Relaxed crystal structures

Ga2Al3 (R-3m), relaxed in revTPSS:
{"group": "R-3m", "cell": {"a": 2.862, "c": 34.761}, "sites": [["Al", "6c", 0, 0, 0.1338], ["Ga", "6c", 0, 0, 0.4001], ["Al", "3a", 0, 0, 0]]}
